Relaxed structures: BaMgAsBr

In BaMgAsBr, every Ba atom was replaced by Ca or Sr. Each began in the structure of BaMgAsBr, and the atoms and the lattice relaxed within its symmetry.

BaMgAsBr (P4/nmm), relaxed in optB88-vdW (SIESTA):
{"group": "P4/nmm", "origin": 2, "cell": {"a": 4.776, "c": 10.393}, "sites": [["As", "2c", 0.25, 0.25, 0.1358], ["Ba", "2c", 0.25, 0.25, 0.7053], ["Br", "2b", 0.25, 0.75, 0.5], ["Mg", "2a", 0.25, 0.75, 0]]}

CaMgAsBr (P4/nmm), unstable to distortion according to a learned potential, relaxed in PBEsol (our DFT code):
{"group": "P4/nmm", "origin": 2, "cell": {"a": 4.557, "c": 9.341}, "sites": [["As", "2c", 0.25, 0.25, 0.1563], ["Br", "2b", 0.25, 0.75, 0.5], ["Ca", "2c", 0.25, 0.25, 0.6905], ["Mg", "2a", 0.25, 0.75, 0]]}

CaMgAsBr (P4/nmm), unstable to distortion according to a learned potential, relaxed in optB88-vdW (SIESTA):
{"group": "P4/nmm", "origin": 2, "cell": {"a": 4.608, "c": 9.489}, "sites": [["As", "2c", 0.25, 0.25, 0.1562], ["Br", "2b", 0.25, 0.75, 0.5], ["Ca", "2c", 0.25, 0.25, 0.6912], ["Mg", "2a", 0.25, 0.75, 0]]}

SrMgAsBr (P4/nmm), relaxed in PBEsol (our DFT code):
{"group": "P4/nmm", "origin": 2, "cell": {"a": 4.641, "c": 9.729}, "sites": [["As", "2c", 0.25, 0.25, 0.1458], ["Br", "2b", 0.25, 0.75, 0.5], ["Mg", "2a", 0.25, 0.75, 0], ["Sr", "2c", 0.25, 0.25, 0.6979]]}

SrMgAsBr (P4/nmm), relaxed in optB88-vdW (SIESTA):
{"group": "P4/nmm", "origin": 2, "cell": {"a": 4.693, "c": 9.919}, "sites": [["As", "2c", 0.25, 0.25, 0.1461], ["Br", "2b", 0.25, 0.75, 0.5], ["Mg", "2a", 0.25, 0.75, 0], ["Sr", "2c", 0.25, 0.25, 0.6985]]}

SrMgAsBr (P4/nmm), held on the lattice of BaMgAsBr, relaxed in r2SCAN (our DFT code):
{"group": "P4/nmm", "origin": 2, "cell": {"a": 4.769, "c": 10.379}, "sites": [["As", "2c", 0.25, 0.25, 0.1355], ["Br", "2b", 0.25, 0.75, 0.5], ["Mg", "2a", 0.25, 0.75, 0], ["Sr", "2c", 0.25, 0.25, 0.6917]]}

SrMgAsBr (P4/nmm), held on the lattice of BaMgAsBr, relaxed in PBEsol (our DFT code):
{"group": "P4/nmm", "origin": 2, "cell": {"a": 4.718, "c": 10.172}, "sites": [["As", "2c", 0.25, 0.25, 0.1408], ["Br", "2b", 0.25, 0.75, 0.5], ["Mg", "2a", 0.25, 0.75, 0], ["Sr", "2c", 0.25, 0.25, 0.6928]]}

SrMgAsBr (P4/nmm), held on the lattice of BaMgAsBr, relaxed in optB88-vdW (SIESTA):
{"group": "P4/nmm", "origin": 2, "cell": {"a": 4.776, "c": 10.393}, "sites": [["As", "2c", 0.25, 0.25, 0.1411], ["Br", "2b", 0.25, 0.75, 0.5], ["Mg", "2a", 0.25, 0.75, 0], ["Sr", "2c", 0.25, 0.25, 0.6933]]}
